Relaxed structures: R-3m Ti8C5(0001) on I4/mmm MoSi2(001)

3 cells of Ti8C5(0001) on 10 of MoSi2(001), with [11-20] along [100]; the film is strained by +4.6% and +0.6% in the plane and −1.2% along its normal. The learned potential PET-MAD placed the film on the substrate, for up to three pairs of terminations. DFT then relaxed up to 6 Å on each side of the interface, with the rest of the substrate held and the rest of the film rigid, and the same atoms of each slab alone.

The interface (45 C, 30 Mo, 60 Si and 72 Ti atoms), relaxed in r2SCAN+rVV10:
207
Lattice="-6.3958 0 0 -3.1979 -15.9895 0 0 0 38.4" pbc="T T F"
Si -7.992 -14.393 6.522
Si -4.794 -14.393 6.522
Si -7.992 -11.196 6.522
Si -4.794 -11.196 6.522
Si -7.992 -7.998 6.522
Si -4.794 -7.998 6.522
Si -4.794 -4.8 6.522
Si -1.597 -4.8 6.522
Si -4.794 -1.602 6.522
Si -1.597 -1.602 6.522
Mo -6.396 -12.793 7.761
Mo -3.198 -12.793 7.761
Mo -6.396 -9.595 7.761
Mo -3.198 -9.595 7.761
Mo -6.396 -6.398 7.761
Mo -3.198 -6.398 7.761
Mo -6.396 -3.2 7.761
Mo -3.198 -3.2 7.761
Mo -3.198 -0.002 7.761
Mo 0 -0.002 7.761
Si -7.994 -14.392 9.018
Si -4.796 -14.392 9.018
Si -7.994 -11.194 9.018
Si -4.796 -11.194 9.018
Si -7.994 -7.996 9.018
Si -4.796 -7.996 9.018
Si -4.796 -4.798 9.018
Si -1.599 -4.798 9.018
Si -4.796 -1.6 9.018
Si -1.599 -1.6 9.018
Si -6.396 -12.791 10.321
Si -3.198 -12.791 10.321
Si -6.396 -9.594 10.321
Si -3.198 -9.594 10.321
Si -6.396 -6.396 10.321
Si -3.198 -6.396 10.321
Si -6.396 -3.198 10.321
Si -3.198 -3.198 10.321
Si -3.198 0 10.321
Si 0 0 10.321
Mo -7.995 -14.391 11.592
Mo -4.797 -14.391 11.592
Mo -7.995 -11.193 11.592
Mo -4.797 -11.193 11.592
Mo -4.797 -7.995 11.592
Mo -1.599 -7.995 11.592
Mo -4.797 -4.797 11.592
Mo -1.599 -4.797 11.592
Mo -4.797 -1.599 11.592
Mo -1.599 -1.599 11.592
Si -6.396 -9.601 12.86
Si -3.198 -9.601 12.859
Si -6.396 -6.394 12.888
Si -3.198 -6.394 12.887
Si -6.396 -3.194 12.865
Si -3.198 -3.193 12.865
Si -6.396 -15.975 12.951
Si -3.198 -15.975 12.953
Si -6.396 -12.803 12.955
Si -3.198 -12.801 12.954
Si -7.995 -11.216 14.236
Si -4.797 -11.216 14.236
Si -4.798 -7.929 14.171
Si -1.597 -7.929 14.171
Si -4.797 -4.861 14.179
Si -1.599 -4.861 14.179
Si -4.797 -1.584 14.223
Si -1.599 -1.584 14.223
Si -7.996 -14.384 14.366
Si -4.795 -14.384 14.366
Mo -6.396 -9.525 15.349
Mo -3.198 -9.521 15.348
Mo -6.396 -3.264 15.362
Mo -3.198 -3.269 15.361
Mo -6.396 -6.397 15.567
Mo -3.198 -6.4 15.582
Mo -6.396 -0.063 15.644
Mo -6.395 -12.726 15.67
Mo -3.197 -12.715 15.69
Mo -3.198 -0.067 15.653
Si -7.999 -10.739 16.748
Si -4.793 -10.739 16.748
Si -7.994 -8.119 16.697
Si -4.798 -8.12 16.697
Si -4.806 -4.675 16.713
Si -1.588 -4.675 16.713
Si -4.793 -1.994 16.721
Si -1.602 -1.994 16.721
Si -7.986 -14.41 16.871
Si -4.805 -14.41 16.871
Ti -6.395 -9.188 18.582
Ti -3.197 -9.196 18.626
Ti -6.395 -3.696 18.64
Ti -3.197 -3.677 18.591
Ti -4.822 -6.415 18.653
Ti -1.573 -6.414 18.653
Ti -8.014 -11.942 18.831
Ti -4.776 -11.942 18.831
Ti -6.395 -14.432 18.913
Ti -3.197 -14.417 18.868
Ti -4.774 -0.911 18.869
Ti -1.621 -0.911 18.869
C -3.197 -5.531 19.747
C -6.395 -10.942 19.829
C -8.008 -8.232 19.825
C -4.782 -8.232 19.825
C -6.395 -5.513 19.804
C -3.197 -10.921 19.872
C -4.803 -2.823 19.853
C -1.591 -2.823 19.853
C -6.395 -0.198 19.975
C -7.983 -13.568 20.064
C -4.808 -13.568 20.064
C -3.197 -0.17 20.056
Ti -6.395 -7.402 20.938
Ti -3.197 -7.329 20.878
Ti -7.909 -9.958 20.998
Ti -4.881 -9.958 20.998
Ti -4.711 -4.611 20.972
Ti -1.682 -4.611 20.972
Ti -3.197 -2.07 21.03
Ti -6.395 -2.011 20.993
Ti -3.197 -12.71 21.128
Ti -6.395 -12.647 21.1
Ti -8.068 -15.3 21.179
Ti -4.723 -15.3 21.18
C -6.395 -9.086 22.281
C -3.197 -3.789 22.292
C -3.197 -14.417 22.392
Ti -8.066 -13.553 23.617
Ti -4.723 -13.548 23.618
Ti -6.395 -10.813 23.633
Ti -3.197 -10.848 23.631
Ti -7.921 -8.218 23.618
Ti -4.868 -8.224 23.617
Ti -6.395 -5.518 23.631
Ti -3.197 -5.484 23.633
Ti -4.723 -2.889 23.618
Ti -1.671 -2.894 23.617
Ti -6.395 -0.154 23.633
Ti -3.197 -0.189 23.631
C -7.994 -15.302 24.777
C -4.796 -15.3 24.774
C -6.395 -12.635 24.777
C -3.196 -12.636 24.774
C -7.994 -9.971 24.774
C -4.796 -9.972 24.777
C -6.394 -7.306 24.774
C -3.197 -7.306 24.777
C -4.796 -4.641 24.774
C -1.598 -4.642 24.777
C -6.395 -1.976 24.777
C -3.196 -1.976 24.774
Ti -6.394 -14.459 25.919
Ti -3.197 -14.423 25.919
Ti -8.071 -11.721 25.933
Ti -4.717 -11.722 25.934
Ti -6.395 -9.093 25.919
Ti -3.196 -9.129 25.919
Ti -4.873 -6.392 25.933
Ti -1.52 -6.392 25.934
Ti -6.394 -3.799 25.919
Ti -3.197 -3.764 25.919
Ti -4.717 -1.062 25.934
Ti -1.675 -1.062 25.933
C -3.196 -10.839 27.209
C -6.393 -5.509 27.209
C -3.196 -0.18 27.209
Ti -6.394 -12.574 28.446
Ti -3.196 -7.244 28.446
Ti -6.394 -1.915 28.446
Ti -7.941 -15.273 28.478
Ti -4.85 -15.275 28.477
Ti -3.195 -12.551 28.507
Ti -8.047 -9.946 28.477
Ti -4.743 -9.943 28.478
Ti -6.393 -7.221 28.507
Ti -4.85 -4.616 28.477
Ti -1.545 -4.613 28.478
Ti -3.195 -1.891 28.507
C -6.394 -14.367 29.615
C -7.996 -11.692 29.644
C -4.792 -11.691 29.642
C -3.196 -9.037 29.615
C -4.798 -6.362 29.644
C -1.594 -6.361 29.642
C -6.394 -3.707 29.615
C -4.792 -1.031 29.642
C -1.6 -1.032 29.644
C -3.194 -14.358 29.747
C -6.392 -9.028 29.747
C -3.194 -3.698 29.747
Ti -3.197 -10.804 30.713
Ti -6.395 -5.474 30.713
Ti -3.197 -0.144 30.713
Ti -7.864 -13.424 30.788
Ti -4.925 -13.424 30.785
Ti -6.395 -10.924 30.784
Ti -4.666 -8.095 30.788
Ti -1.727 -8.094 30.785
Ti -3.197 -5.594 30.784
Ti -4.925 -2.764 30.785
Ti -1.468 -2.765 30.788
Ti -6.394 -0.264 30.784
C -6.391 -12.615 31.912
C -3.193 -7.285 31.912
C -6.391 -1.956 31.912

The strained slab of R-3m Ti8C5(0001) alone (45 C and 72 Ti atoms), relaxed in r2SCAN+rVV10:
117
Lattice="-6.3958 0 0 -3.1979 -15.9895 0 0 0 26.88" pbc="T T F"
Ti -6.393 -14.485 6.941
Ti -3.196 -14.434 6.882
Ti -8.042 -11.749 6.935
Ti -4.745 -11.75 6.936
Ti -3.195 -9.155 6.941
Ti -6.394 -9.104 6.882
Ti -4.843 -6.42 6.935
Ti -1.548 -6.42 6.936
Ti -6.393 -3.825 6.941
Ti -3.196 -3.775 6.882
Ti -4.746 -1.09 6.935
Ti -1.646 -1.09 6.935
C -7.983 -13.551 7.939
C -4.804 -13.551 7.94
C -6.394 -10.908 7.926
C -8.002 -8.221 7.941
C -4.785 -8.221 7.939
C -3.196 -5.578 7.926
C -4.804 -2.891 7.94
C -1.587 -2.892 7.939
C -6.394 -0.248 7.926
C -3.196 -10.88 8.047
C -6.394 -5.55 8.047
C -3.196 -0.22 8.047
Ti -6.394 -12.674 9.115
Ti -3.196 -7.344 9.115
Ti -6.394 -2.015 9.115
Ti -8.073 -15.304 9.18
Ti -4.714 -15.304 9.181
Ti -3.196 -12.733 9.168
Ti -7.912 -9.974 9.181
Ti -4.876 -9.974 9.18
Ti -6.393 -7.403 9.168
Ti -4.714 -4.644 9.181
Ti -1.678 -4.644 9.18
Ti -3.195 -2.074 9.168
C -3.196 -14.432 10.446
C -6.394 -9.102 10.446
C -3.196 -3.772 10.446
Ti -8.065 -13.558 11.711
Ti -4.722 -13.553 11.712
Ti -3.195 -10.853 11.724
Ti -6.393 -10.819 11.726
Ti -7.919 -8.223 11.712
Ti -4.867 -8.229 11.711
Ti -6.393 -5.524 11.724
Ti -3.196 -5.489 11.726
Ti -4.722 -2.894 11.712
Ti -1.669 -2.899 11.711
Ti -6.393 -0.159 11.726
Ti -3.195 -0.194 11.724
C -7.992 -15.307 12.87
C -4.795 -15.305 12.868
C -6.393 -12.641 12.87
C -3.195 -12.641 12.867
C -7.993 -9.976 12.868
C -4.794 -9.977 12.87
C -6.393 -7.311 12.867
C -3.195 -7.311 12.87
C -4.795 -4.646 12.868
C -1.597 -4.647 12.87
C -6.393 -1.981 12.87
C -3.195 -1.981 12.867
Ti -6.393 -14.464 14.012
Ti -3.196 -14.428 14.013
Ti -8.07 -11.727 14.026
Ti -4.716 -11.727 14.027
Ti -6.394 -9.099 14.013
Ti -3.195 -9.134 14.012
Ti -4.872 -6.397 14.026
Ti -1.518 -6.397 14.027
Ti -6.393 -3.805 14.012
Ti -3.196 -3.769 14.013
Ti -4.716 -1.068 14.027
Ti -1.674 -1.067 14.026
C -3.194 -10.844 15.302
C -6.392 -5.515 15.302
C -3.194 -0.185 15.302
Ti -6.393 -12.579 16.54
Ti -3.195 -7.249 16.54
Ti -6.393 -1.92 16.54
Ti -7.939 -15.278 16.571
Ti -4.848 -15.28 16.57
Ti -3.193 -12.556 16.601
Ti -8.046 -9.951 16.57
Ti -4.741 -9.948 16.571
Ti -6.391 -7.226 16.601
Ti -4.848 -4.621 16.57
Ti -1.544 -4.618 16.571
Ti -3.193 -1.896 16.601
C -6.393 -14.372 17.709
C -7.995 -11.697 17.737
C -4.79 -11.696 17.735
C -3.195 -9.042 17.709
C -4.797 -6.367 17.737
C -1.593 -6.366 17.735
C -6.393 -3.712 17.709
C -4.79 -1.036 17.735
C -1.599 -1.037 17.737
C -3.193 -14.363 17.841
C -6.391 -9.033 17.841
C -3.193 -3.703 17.841
Ti -3.195 -10.809 18.806
Ti -6.393 -5.479 18.806
Ti -3.195 -0.149 18.806
Ti -7.863 -13.429 18.882
Ti -4.924 -13.429 18.879
Ti -6.393 -10.929 18.878
Ti -4.665 -8.1 18.882
Ti -1.726 -8.099 18.879
Ti -3.195 -5.599 18.878
Ti -4.924 -2.769 18.879
Ti -1.467 -2.77 18.882
Ti -6.393 -0.269 18.878
C -6.389 -12.62 20.005
C -3.191 -7.291 20.005
C -6.389 -1.961 20.005

The interface (45 C, 30 Mo, 60 Si and 72 Ti atoms), relaxed in r2SCAN+rVV10:
207
Lattice="-6.3958 0 0 -3.1979 -15.9895 0 0 0 38.4" pbc="T T F"
Si -7.992 -14.393 7.082
Si -4.794 -14.393 7.082
Si -7.992 -11.196 7.082
Si -4.794 -11.196 7.082
Si -7.992 -7.998 7.082
Si -4.794 -7.998 7.082
Si -4.794 -4.8 7.082
Si -1.597 -4.8 7.082
Si -4.794 -1.602 7.082
Si -1.597 -1.602 7.082
Mo -6.396 -12.793 8.321
Mo -3.198 -12.793 8.321
Mo -6.396 -9.595 8.321
Mo -3.198 -9.595 8.321
Mo -6.396 -6.398 8.321
Mo -3.198 -6.398 8.321
Mo -6.396 -3.2 8.321
Mo -3.198 -3.2 8.321
Mo -3.198 -0.002 8.321
Mo 0 -0.002 8.321
Si -7.994 -14.392 9.577
Si -4.796 -14.392 9.577
Si -7.994 -11.194 9.577
Si -4.796 -11.194 9.577
Si -7.994 -7.996 9.577
Si -4.796 -7.996 9.577
Si -4.796 -4.798 9.577
Si -1.599 -4.798 9.577
Si -4.796 -1.6 9.577
Si -1.599 -1.6 9.577
Si -6.396 -12.791 10.881
Si -3.198 -12.791 10.881
Si -6.396 -9.594 10.881
Si -3.198 -9.594 10.881
Si -6.396 -6.396 10.881
Si -3.198 -6.396 10.881
Si -6.396 -3.198 10.881
Si -3.198 -3.198 10.881
Si -3.198 0 10.881
Si 0 0 10.881
Mo -7.995 -14.391 12.152
Mo -4.797 -14.391 12.152
Mo -7.995 -11.193 12.152
Mo -4.797 -11.193 12.152
Mo -4.797 -7.995 12.152
Mo -1.599 -7.995 12.152
Mo -4.797 -4.797 12.152
Mo -1.599 -4.797 12.152
Mo -4.797 -1.599 12.152
Mo -1.599 -1.599 12.152
Si -6.396 -15.983 13.429
Si -3.198 -15.979 13.433
Si -6.396 -12.794 13.435
Si -3.198 -12.793 13.414
Si -6.396 -3.197 13.424
Si -3.198 -3.211 13.407
Si -6.396 -9.575 13.488
Si -3.198 -9.572 13.483
Si -6.396 -6.409 13.486
Si -3.198 -6.409 13.474
Si -7.975 -14.445 14.746
Si -4.816 -14.445 14.746
Si -4.774 -1.541 14.72
Si -1.622 -1.541 14.72
Si -7.994 -11.177 14.76
Si -4.797 -11.177 14.76
Si -4.829 -4.808 14.778
Si -1.567 -4.808 14.777
Si -7.967 -7.994 14.902
Si -4.824 -7.994 14.902
Mo -3.198 -12.889 15.933
Mo -3.198 -3.179 15.921
Mo -6.396 -12.821 16.019
Mo -6.396 -3.089 15.977
Mo -3.198 -15.987 16.077
Mo -6.396 -9.682 16.138
Mo -3.198 -9.643 16.142
Mo -3.198 -6.308 16.131
Mo -3.198 -0.018 16.091
Mo -6.396 -6.359 16.245
Si -7.988 -14.342 17.314
Si -4.804 -14.342 17.314
Si -8.197 -11.482 17.259
Si -4.595 -11.482 17.259
Si -4.834 -4.448 17.326
Si -1.563 -4.448 17.326
Si -4.584 -1.78 17.316
Si -1.813 -1.78 17.317
Si -4.696 -8.012 17.486
Si -1.701 -8.012 17.486
C -6.396 -1.433 17.754
C -6.396 -11.445 17.921
C -3.199 -6.886 18.193
Ti -3.198 -3.03 19.247
Ti -6.396 -13.535 19.294
Ti -3.199 -13.513 19.26
Ti -6.396 -3.053 19.284
Ti -4.835 -0.25 19.252
Ti -1.563 -0.25 19.252
Ti -4.729 -5.816 19.387
Ti -1.667 -5.816 19.386
Ti -7.922 -10.808 19.547
Ti -4.871 -10.808 19.546
Ti -6.397 -8.258 19.477
Ti -3.198 -8.313 19.614
C -6.396 -15.362 20.442
C -3.199 -15.368 20.389
C -4.819 -2.089 20.446
C -1.577 -2.089 20.445
C -7.977 -12.677 20.502
C -4.816 -12.677 20.502
C -6.396 -4.77 20.539
C -3.199 -4.79 20.481
C -3.199 -10.076 20.742
C -6.397 -10.042 20.682
C -4.79 -7.406 20.703
C -1.607 -7.406 20.702
Ti -6.396 -1.182 21.526
Ti -8.074 -14.484 21.614
Ti -4.719 -14.484 21.614
Ti -4.71 -3.82 21.634
Ti -1.686 -3.82 21.634
Ti -3.198 -1.237 21.56
Ti -6.396 -11.894 21.717
Ti -3.199 -11.931 21.692
Ti -6.396 -6.543 21.743
Ti -7.914 -9.143 21.841
Ti -4.879 -9.143 21.84
Ti -3.198 -6.483 21.778
C -3.198 -13.639 22.948
C -3.198 -2.916 22.924
C -6.396 -8.247 23.036
Ti -6.396 -15.345 24.274
Ti -3.198 -15.31 24.276
Ti -8.068 -12.72 24.261
Ti -4.724 -12.715 24.262
Ti -6.396 -9.98 24.276
Ti -3.198 -10.015 24.274
Ti -4.87 -7.39 24.261
Ti -1.526 -7.385 24.262
Ti -6.396 -4.685 24.274
Ti -3.198 -4.65 24.276
Ti -4.724 -2.055 24.262
Ti -1.672 -2.061 24.261
C -7.995 -14.469 25.42
C -4.798 -14.467 25.418
C -6.396 -11.802 25.42
C -3.198 -11.803 25.417
C -7.995 -9.137 25.418
C -4.797 -9.139 25.42
C -6.396 -6.473 25.417
C -3.198 -6.472 25.42
C -4.798 -3.808 25.418
C -1.599 -3.809 25.42
C -6.396 -1.143 25.42
C -3.198 -1.143 25.417
Ti -6.396 -13.626 26.562
Ti -3.198 -13.59 26.563
Ti -8.072 -10.888 26.576
Ti -4.719 -10.889 26.577
Ti -6.396 -8.26 26.563
Ti -3.198 -8.296 26.562
Ti -4.874 -5.559 26.576
Ti -1.521 -5.559 26.577
Ti -6.396 -2.966 26.562
Ti -3.198 -2.93 26.563
Ti -4.719 -0.229 26.577
Ti -1.677 -0.229 26.576
C -6.395 -15.332 27.848
C -3.197 -10.002 27.848
C -6.395 -4.672 27.848
Ti -7.899 -14.464 29.109
Ti -4.894 -14.467 29.109
Ti -3.197 -11.683 29.123
Ti -8.091 -9.137 29.109
Ti -4.702 -9.134 29.109
Ti -6.395 -6.353 29.123
Ti -4.894 -3.807 29.109
Ti -1.504 -3.804 29.109
Ti -3.197 -1.023 29.123
Ti -6.395 -11.761 29.202
Ti -3.197 -6.432 29.202
Ti -6.395 -1.102 29.202
C -3.198 -13.55 30.182
C -6.396 -8.22 30.182
C -3.198 -2.89 30.182
C -6.396 -13.531 30.371
C -7.993 -10.875 30.358
C -4.801 -10.874 30.356
C -3.198 -8.202 30.371
C -4.795 -5.545 30.358
C -1.603 -5.544 30.356
C -6.396 -2.872 30.371
C -4.801 -0.214 30.356
C -1.597 -0.215 30.358
Ti -3.199 -15.23 31.333
Ti -8.082 -12.701 31.341
Ti -4.712 -12.701 31.341
Ti -6.396 -9.9 31.333
Ti -4.885 -7.371 31.341
Ti -1.514 -7.371 31.341
Ti -3.199 -4.57 31.333
Ti -4.712 -2.042 31.341
Ti -1.687 -2.041 31.341
Ti -6.397 -15.329 31.413
Ti -3.199 -10 31.413
Ti -6.397 -4.67 31.413

The strained slab of R-3m Ti8C5(0001) alone (45 C and 72 Ti atoms), relaxed in r2SCAN+rVV10:
117
Lattice="-6.3958 0 0 -3.1979 -15.9895 0 0 0 26.88" pbc="T T F"
C -6.396 -11.771 6.928
C -3.198 -6.442 6.928
C -6.396 -1.112 6.928
Ti -6.396 -13.482 8.016
Ti -7.89 -10.951 8.015
Ti -4.903 -10.951 8.015
Ti -3.199 -8.152 8.016
Ti -4.692 -5.621 8.015
Ti -1.706 -5.621 8.015
Ti -6.396 -2.822 8.016
Ti -4.903 -0.291 8.015
Ti -1.494 -0.291 8.015
Ti -3.2 -13.587 8.053
Ti -6.398 -8.258 8.053
Ti -3.2 -2.927 8.053
C -6.397 -15.357 9.06
C -7.999 -12.692 9.133
C -4.795 -12.692 9.134
C -3.199 -10.028 9.06
C -4.801 -7.363 9.133
C -1.597 -7.362 9.134
C -6.397 -4.698 9.06
C -4.795 -2.033 9.134
C -1.603 -2.033 9.133
C -3.199 -15.352 9.154
C -6.397 -10.022 9.154
C -3.199 -4.692 9.154
Ti -8.052 -14.445 10.306
Ti -4.742 -14.446 10.306
Ti -6.397 -11.812 10.326
Ti -3.199 -11.836 10.282
Ti -7.94 -9.116 10.306
Ti -4.854 -9.116 10.306
Ti -6.397 -6.506 10.281
Ti -3.199 -6.482 10.326
Ti -4.742 -3.786 10.306
Ti -1.656 -3.786 10.306
Ti -6.397 -1.152 10.326
Ti -3.199 -1.176 10.282
C -3.199 -13.553 11.578
C -6.397 -8.224 11.578
C -3.199 -2.894 11.578
Ti -6.396 -15.302 12.868
Ti -3.199 -15.267 12.87
Ti -8.068 -12.677 12.854
Ti -4.725 -12.672 12.855
Ti -3.199 -9.972 12.868
Ti -6.397 -9.937 12.87
Ti -4.87 -7.348 12.854
Ti -1.527 -7.342 12.855
Ti -6.396 -4.642 12.868
Ti -3.199 -4.608 12.87
Ti -4.725 -2.013 12.855
Ti -1.672 -2.018 12.854
C -7.995 -14.426 14.014
C -4.798 -14.424 14.011
C -6.396 -11.759 14.014
C -3.198 -11.76 14.011
C -7.996 -9.095 14.011
C -4.798 -9.096 14.014
C -6.396 -6.43 14.011
C -3.199 -6.43 14.014
C -4.798 -3.765 14.011
C -1.6 -3.766 14.014
C -6.396 -1.1 14.014
C -3.198 -1.1 14.011
Ti -6.396 -13.583 15.156
Ti -3.199 -13.547 15.156
Ti -8.073 -10.845 15.17
Ti -4.719 -10.846 15.171
Ti -3.198 -8.253 15.156
Ti -6.397 -8.217 15.156
Ti -4.875 -5.516 15.17
Ti -1.521 -5.516 15.171
Ti -6.396 -2.923 15.156
Ti -3.199 -2.888 15.156
Ti -4.719 -0.186 15.171
Ti -1.677 -0.186 15.17
C -6.396 -15.289 16.442
C -3.198 -9.959 16.442
C -6.396 -4.629 16.442
Ti -7.9 -14.421 17.702
Ti -4.894 -14.424 17.702
Ti -3.197 -11.64 17.716
Ti -8.092 -9.094 17.702
Ti -4.702 -9.091 17.702
Ti -6.395 -6.31 17.716
Ti -4.894 -3.764 17.702
Ti -1.504 -3.761 17.702
Ti -3.198 -0.98 17.716
Ti -6.396 -11.719 17.795
Ti -3.198 -6.389 17.795
Ti -6.396 -1.059 17.795
C -3.199 -13.507 18.776
C -6.397 -8.177 18.776
C -3.199 -2.848 18.776
C -4.801 -10.831 18.95
C -1.603 -5.501 18.95
C -4.801 -0.171 18.95
C -6.397 -13.488 18.965
C -7.993 -10.832 18.951
C -3.199 -8.159 18.965
C -4.795 -5.502 18.951
C -6.397 -2.829 18.965
C -1.597 -0.172 18.951
Ti -3.199 -15.187 19.926
Ti -8.083 -12.658 19.935
Ti -4.713 -12.658 19.935
Ti -6.397 -9.857 19.926
Ti -4.885 -7.328 19.935
Ti -1.515 -7.328 19.935
Ti -3.199 -4.527 19.926
Ti -4.713 -1.999 19.935
Ti -1.687 -1.998 19.935
Ti -6.398 -15.286 20.007
Ti -3.2 -9.957 20.007
Ti -6.398 -4.627 20.007
